Relaxed point defects in HfSiO4 (I41/amd)

Each is one defect in a periodic cell, named by the atoms that it adds and removes. Nearby atoms may have rearranged, and its site needn't be the most stable one. Unless it was free, the lattice is the bulk crystal's, which may come from another functional.

One interstitial H atom (HHf4O16Si4, net moment 1 μB), relaxed in r2SCAN with the lattice free:
25
Lattice="-0.0107 0.0109 -5.9685 -6.6122 0.0809 -0.0118 -0.0809 6.6122 -0.012" pbc="T T T"
O -4.608 5.047 -5.657
O -2.18 5.036 -5.625
Si -3.269 1.658 -5.215
Hf -0.097 5.027 -5.228
O -6.591 0.564 -4.803
O -6.605 3.004 -4.819
O -3.33 2.909 -4.177
O -3.26 0.473 -4.108
Si -6.591 1.788 -3.737
Hf -3.385 4.993 -3.737
O -1.293 5.037 -3.355
O -5.469 5.049 -3.298
O -1.203 1.706 -2.66
O -5.375 1.775 -2.655
Hf -3.271 1.669 -2.235
Si -0.108 5.028 -2.247
O -3.331 3.77 -1.818
O -3.342 6.198 -1.849
O -0.261 3.826 -1.168
O -6.686 6.319 -1.18
Hf -6.575 1.793 -0.753
Si -3.361 5.006 -0.753
H -5.122 3.242 -0.747
O -4.46 1.493 -0.326
O -2.049 1.682 -0.326
